Relaxed structures from a DFT study of rutile TiO2; (111) film clamped to the lattice of WO2

They can include metastable forms, forms that only their symmetry keeps from distorting, and reference structures, such as a clean host or a free molecule. Many lattices were held, and may come from another functional. Learned potentials proposed many of the starting structures, and made any amorphous part.

A crystal, started in the rutile structure (TiO2), loosely relaxed in PBEsol while clamped as a (111) film:
{"group": "C2", "cell": {"a": 13.218, "b": 6.915, "c": 6.508, "beta": 117.95}, "sites": [["O", "2a", 0, 0.2956, 0], ["O", "2a", 0, 0.9246, 0], ["O", "2b", 0, 0.4111, 0.5], ["O", "2b", 0, 0.7917, 0.5], ["O", "4c", 0.1229, 0.6007, 0.316], ["O", "4c", 0.1246, 0.1105, 0.8182], ["O", "4c", 0.1257, 0.6033, 0.9329], ["O", "4c", 0.1271, 0.1095, 0.4337], ["O", "4c", 0.2482, 0.9093, 0.2481], ["O", "4c", 0.2494, 0.7878, 0.7488], ["Ti", "2a", 0, 0.5601, 0], ["Ti", "2b", 0, 0.1501, 0.5], ["Ti", "4c", 0.1251, 0.093, 0.1249], ["Ti", "4c", 0.1262, 0.6294, 0.6264], ["Ti", "4c", 0.2489, 0.6366, 0.2493]]}

A crystal, started in the rutile structure (TiO2), relaxed in PBEsol while clamped as a (111) film:
{"group": "C2/c", "cell": {"a": 13.21, "b": 6.915, "c": 6.508, "beta": 117.95}, "sites": [["O", "8f", 0.0014, 0.243, 0.0582], ["O", "8f", 0.1255, 0.4339, 0.8752], ["O", "8f", 0.1269, 0.0568, 0.8773], ["O", "8f", 0.2488, 0.2483, 0.6921], ["Ti", "4c", 0.25, 0.25, 0], ["Ti", "4e", 0, 0.2781, 0.75], ["Ti", "8f", 0.1255, 0.2104, 0.3759]]}

A crystal, started in the rutile structure (TiO2), relaxed in r2SCAN+rVV10 while clamped as a (111) film:
{"group": "C2/c", "cell": {"a": 13.242, "b": 6.912, "c": 6.499, "beta": 117.88}, "sites": [["O", "8f", 0.0013, 0.243, 0.0579], ["O", "8f", 0.1254, 0.435, 0.8751], ["O", "8f", 0.1271, 0.0566, 0.8774], ["O", "8f", 0.2489, 0.2485, 0.6924], ["Ti", "4c", 0.25, 0.25, 0], ["Ti", "4e", 0, 0.279, 0.75], ["Ti", "8f", 0.1255, 0.2113, 0.3759]]}

A crystal, started in the rutile structure (TiO2), relaxed in LDA while clamped as a (111) film:
{"group": "C2/c", "cell": {"a": 13.08, "b": 6.872, "c": 6.459, "beta": 117.78}, "sites": [["O", "8f", 0.0017, 0.2437, 0.0581], ["O", "8f", 0.1259, 0.4358, 0.8755], ["O", "8f", 0.1264, 0.0571, 0.8769], ["O", "8f", 0.2484, 0.2481, 0.6922], ["Ti", "4c", 0.25, 0.25, 0], ["Ti", "4e", 0, 0.2783, 0.75], ["Ti", "8f", 0.1255, 0.2114, 0.3758]]}
